Relaxed structures from a DFT study of these cases:
- bulk polar (Pca21) Hf0.5Zr0.5O2; ordered alloy, stress-free
- bulk fcc Pt; stress-free
- a shorted capacitor of polar (Pca21) Hf0.5Zr0.5O2 (111) between Pt(111) electrodes; 6 cation planes thick, ordered alloy, fcc Pt strained to fit the film, abrupt single-domain model

They can include metastable forms, forms that only their symmetry keeps from distorting, and reference structures, such as a clean host or a free molecule. Many lattices were held, and may come from another functional. Learned potentials proposed many of the starting structures, and made any amorphous part.

A periodic stack of film and electrode (12 Hf, 48 O, 35 Pt and 12 Zr atoms), relaxed in r2SCAN+rVV10 with its third lattice vector free:
107
Lattice="-3.4862 6.227 0 -7.2698 0 0 -2.1146 -2.7048 30.1163" pbc="T T T"
Zr -5.516 2.796 0.016
Hf -2.014 2.855 0.173
O -3.757 1.622 0.542
O -9.382 4.934 0.936
O -7.335 2.658 1.001
O -0.956 0.014 1.703
O -4.942 3.326 1.987
O -7.172 5.836 2.118
O -2.209 2.822 2.312
O -5.815 0.779 2.792
Hf -3.871 1.634 2.783
Zr -7.614 1.717 2.893
Zr -9.013 4.877 3.009
Hf -5.502 4.965 3.088
O -7.269 3.727 3.536
O -2.078 0.812 3.822
O -3.569 4.719 3.898
O -4.427 2.13 4.67
O -8.423 5.45 4.987
O -7.166 1.731 5.09
O -5.69 4.942 5.225
O -9.3 2.907 5.703
Hf -7.351 3.754 5.746
Zr -3.841 3.829 5.847
Zr -1.744 0.779 5.935
Hf -5.499 0.861 6.042
O -7.286 -0.385 6.472
O -5.562 2.95 6.78
O -3.553 0.623 6.859
O -7.917 4.248 7.634
O -8.415 1.355 7.921
O -3.375 3.849 8.03
O -5.689 0.833 8.175
O -5.515 5.033 8.634
Hf -7.358 -0.35 8.69
Zr -3.84 -0.281 8.803
Zr -5.226 2.907 8.885
Hf -8.982 2.983 8.99
O -3.499 1.735 9.424
O -9.059 5.07 9.742
O -7.034 2.748 9.816
O -7.937 0.156 10.579
O -4.609 3.506 10.831
O -3.366 -0.276 10.977
O -9.161 2.953 11.131
O -5.515 0.916 11.592
Hf -3.572 1.773 11.619
Zr -7.336 1.829 11.738
Zr -8.697 5.014 11.841
Hf -5.179 5.091 11.967
O -6.94 3.849 12.403
O -9.083 0.967 12.712
O -10.501 4.905 12.764
O -4.241 2.407 13.409
O -4.497 -0.566 13.771
O -6.905 1.848 13.898
O -1.87 -1.119 14.136
O -8.951 3.156 14.469
Hf -7.054 3.904 14.578
Zr -10.82 3.918 14.738
Zr -8.645 0.908 14.79
Hf -5.214 0.993 14.795
O -6.861 -0.254 15.233
O -3.285 1.274 15.5
O -5.361 3.012 15.548
Pt -4.022 -1.507 17.295
Pt -8.066 2.073 17.419
Pt -8.678 -0.6 17.523
Pt -6.062 0.237 17.53
Pt -10.097 3.849 17.535
Pt -3.383 1.176 17.572
Pt -5.484 2.996 17.609
Pt -4.861 -0.435 19.944
Pt -9.519 0.464 19.94
Pt -6.904 1.346 19.934
Pt -4.278 2.232 19.93
Pt -6.314 4.016 19.923
Pt -7.468 -1.322 19.965
Pt -8.911 3.136 19.952
Pt -3.785 -1.242 22.319
Pt -8.436 -0.357 22.309
Pt -10.459 1.418 22.294
Pt -7.811 2.295 22.317
Pt -5.215 3.191 22.307
Pt -9.869 4.079 22.34
Pt -5.804 0.513 22.395
Pt -2.716 -2.092 24.655
Pt -7.365 -1.23 24.687
Pt -9.391 0.566 24.674
Pt -6.778 1.451 24.72
Pt -11.419 2.321 24.658
Pt -8.812 3.231 24.688
Pt -4.753 -0.344 24.832
Pt -10.357 1.472 27.013
Pt -5.108 3.296 27.029
Pt -3.69 -1.218 27.14
Pt -8.3 -0.3 27.104
Pt -7.757 2.362 27.09
Pt -6.292 -2.091 27.176
Pt -5.71 0.601 27.188
O -10.35 1.428 29.029
O -3.528 -1.474 29.219
O -5.787 1.073 29.321
O -8.084 -1.903 29.65
O -7.956 2.217 29.858
Hf -5.999 3.105 29.939
Zr -9.828 3.129 30.101
